Relaxed structures: P-6m2 WC(10-10) on Fm-3m Rh(100)

8 cells of WC(10-10) on 9 of Rh(100), with [1-21-3] along [011]; the film is strained by +0.5% and −2.0% in the plane and +0.5% along its normal. The learned potential PET-MAD placed the film on the substrate, for up to three pairs of terminations. DFT then relaxed up to 6 Å on each side of the interface, with the rest of the substrate held and the rest of the film rigid, and the same atoms of each slab alone.

The interface (40 C, 63 Rh and 40 W atoms), relaxed in r2SCAN+rVV10:
143
Lattice="8.0494 0 0 0 8.0494 0 0 0 38.4" pbc="T T F"
Rh 0.005 2.68 7.27
Rh 2.688 2.68 7.27
Rh 5.371 2.68 7.27
Rh 0.005 5.363 7.27
Rh 2.688 5.363 7.27
Rh 5.371 5.363 7.27
Rh 0.005 8.046 7.27
Rh 2.688 8.046 7.27
Rh 5.371 8.046 7.27
Rh 1.343 1.339 9.078
Rh 4.026 1.339 9.078
Rh 6.71 1.339 9.078
Rh 1.343 4.022 9.078
Rh 4.026 4.022 9.078
Rh 6.71 4.022 9.078
Rh 1.343 6.706 9.078
Rh 4.026 6.706 9.078
Rh 6.71 6.706 9.078
Rh 0.001 0 10.972
Rh 2.684 0 10.972
Rh 5.367 0 10.972
Rh 0.001 2.683 10.972
Rh 2.684 2.683 10.972
Rh 5.367 2.683 10.972
Rh 0.001 5.366 10.972
Rh 2.684 5.366 10.972
Rh 5.367 5.366 10.972
Rh 1.342 1.342 12.866
Rh 4.025 1.342 12.866
Rh 6.708 1.342 12.866
Rh 1.342 4.025 12.866
Rh 4.025 4.025 12.866
Rh 6.708 4.025 12.866
Rh 1.342 6.708 12.866
Rh 4.025 6.708 12.866
Rh 6.708 6.708 12.866
Rh 2.683 0 14.798
Rh 8.045 0.001 14.779
Rh 2.682 2.688 14.779
Rh 5.367 2.684 14.773
Rh 8.047 2.686 14.77
Rh 2.684 5.362 14.779
Rh 5.369 5.364 14.77
Rh 8.048 5.365 14.772
Rh 5.371 8.048 14.779
Rh 1.314 1.37 16.648
Rh 4.048 1.365 16.648
Rh 1.318 6.685 16.648
Rh 4.052 6.68 16.648
Rh 6.707 1.361 16.686
Rh 1.322 4.025 16.686
Rh 4.044 4.025 16.686
Rh 6.708 4.025 16.673
Rh 6.708 6.688 16.686
Rh 2.683 0 18.408
Rh 0.059 0.006 18.536
Rh 2.678 2.625 18.536
Rh 2.688 5.426 18.536
Rh 5.307 8.044 18.536
Rh 5.346 2.664 18.612
Rh 8.044 2.687 18.626
Rh 0.019 5.386 18.613
Rh 5.37 5.362 18.627
C 6.713 2.038 20.314
C 0.648 4.022 20.314
C 4.72 4.032 20.314
C 6.703 6.016 20.314
C 0.67 -0.001 20.415
C 4.697 0.005 20.415
C 2.687 2.016 20.415
C 2.681 6.038 20.414
W 2.684 0.003 21.125
W 6.708 0.003 21.1
W 0.671 2.015 21.134
W 4.7 2.018 21.134
W 2.684 4.027 21.1
W 6.708 4.027 21.114
W 0.668 6.036 21.134
W 4.696 6.039 21.134
C 3.689 1.008 22.812
C 7.713 1.009 22.797
C 1.677 3.022 22.797
C 5.704 3.022 22.798
C 3.691 5.032 22.797
C 7.713 5.032 22.798
C 1.678 7.046 22.812
C 5.703 7.045 22.797
W 5.705 1.009 23.647
W 3.691 3.023 23.647
W 7.714 3.022 23.647
W 1.677 5.031 23.647
W 5.703 5.033 23.647
W 7.712 7.045 23.647
W 1.678 1.008 23.654
W 3.689 7.046 23.654
C 0.672 0.001 25.329
C 4.697 0.001 25.329
C 2.684 2.014 25.329
C 6.709 2.014 25.329
C 0.672 4.026 25.329
C 4.697 4.026 25.329
C 2.684 6.038 25.329
C 6.709 6.038 25.329
W 2.683 0.004 26.178
W 6.707 0.004 26.178
W 0.67 2.017 26.178
W 4.695 2.017 26.178
W 2.683 4.029 26.178
W 6.707 4.029 26.178
W 0.67 6.041 26.178
W 4.695 6.041 26.178
C 3.686 1.008 27.854
C 7.71 1.008 27.854
C 1.673 3.02 27.854
C 5.698 3.02 27.854
C 3.686 5.032 27.854
C 7.71 5.032 27.854
C 1.673 7.045 27.854
C 5.698 7.045 27.854
W 1.675 1.011 28.716
W 5.7 1.011 28.716
W 3.688 3.023 28.716
W 7.712 3.023 28.716
W 1.675 5.036 28.716
W 5.7 5.036 28.716
W 3.688 7.048 28.716
W 7.712 7.048 28.716
C 0.668 0.004 30.42
C 4.692 0.004 30.42
C 2.68 2.017 30.42
C 6.705 2.017 30.42
C 0.668 4.029 30.42
C 4.692 4.029 30.42
C 2.68 6.041 30.42
C 6.705 6.041 30.42
W 2.682 0.006 31.166
W 6.706 0.006 31.166
W 0.669 2.019 31.166
W 4.694 2.019 31.166
W 2.682 4.031 31.166
W 6.706 4.031 31.166
W 0.669 6.043 31.166
W 4.694 6.043 31.166

The strained slab of P-6m2 WC(10-10) alone (40 C and 40 W atoms), relaxed in r2SCAN+rVV10:
80
Lattice="8.0494 0 0 0 8.0494 0 0 0 24" pbc="T T F"
C 0.666 0.003 6.652
C 4.691 0.003 6.651
C 2.679 2.016 6.651
C 6.704 2.016 6.651
C 0.666 4.028 6.651
C 4.691 4.028 6.651
C 2.679 6.04 6.651
C 6.704 6.04 6.651
W 2.679 0.003 7.272
W 6.704 0.003 7.272
W 0.666 2.016 7.272
W 4.691 2.016 7.272
W 2.679 4.028 7.272
W 6.704 4.028 7.272
W 0.666 6.04 7.272
W 4.691 6.04 7.272
C 3.685 1.01 8.98
C 7.709 1.01 8.98
C 1.672 3.022 8.98
C 5.697 3.022 8.98
C 3.685 5.034 8.98
C 7.709 5.034 8.98
C 1.672 7.046 8.98
C 5.697 7.046 8.98
W 1.673 1.009 9.823
W 5.697 1.009 9.823
W 3.685 3.022 9.823
W 7.71 3.022 9.823
W 1.673 5.034 9.823
W 5.697 5.034 9.823
W 3.685 7.046 9.823
W 7.71 7.046 9.823
C 0.667 0.002 11.505
C 4.692 0.002 11.505
C 2.679 2.014 11.505
C 6.704 2.014 11.505
C 0.667 4.027 11.505
C 4.692 4.027 11.505
C 2.679 6.039 11.505
C 6.704 6.039 11.505
W 2.678 0.005 12.354
W 6.702 0.005 12.354
W 0.665 2.017 12.354
W 4.69 2.017 12.354
W 2.678 4.03 12.354
W 6.702 4.03 12.354
W 0.665 6.042 12.354
W 4.69 6.042 12.354
C 3.681 1.008 14.03
C 7.705 1.008 14.03
C 1.669 3.021 14.03
C 5.693 3.021 14.03
C 3.681 5.033 14.03
C 7.705 5.033 14.03
C 1.669 7.045 14.03
C 5.693 7.045 14.03
W 1.67 1.012 14.893
W 5.695 1.012 14.893
W 3.683 3.024 14.893
W 7.707 3.024 14.893
W 1.67 5.036 14.893
W 5.695 5.036 14.893
W 3.683 7.049 14.893
W 7.707 7.049 14.893
C 0.663 0.005 16.596
C 4.687 0.005 16.596
C 2.675 2.017 16.596
C 6.7 2.017 16.596
C 0.663 4.03 16.596
C 4.687 4.03 16.596
C 2.675 6.042 16.596
C 6.7 6.042 16.596
W 2.677 0.007 17.343
W 6.702 0.007 17.343
W 0.664 2.019 17.343
W 4.689 2.019 17.343
W 2.677 4.032 17.343
W 6.702 4.032 17.343
W 0.664 6.044 17.343
W 4.689 6.044 17.343
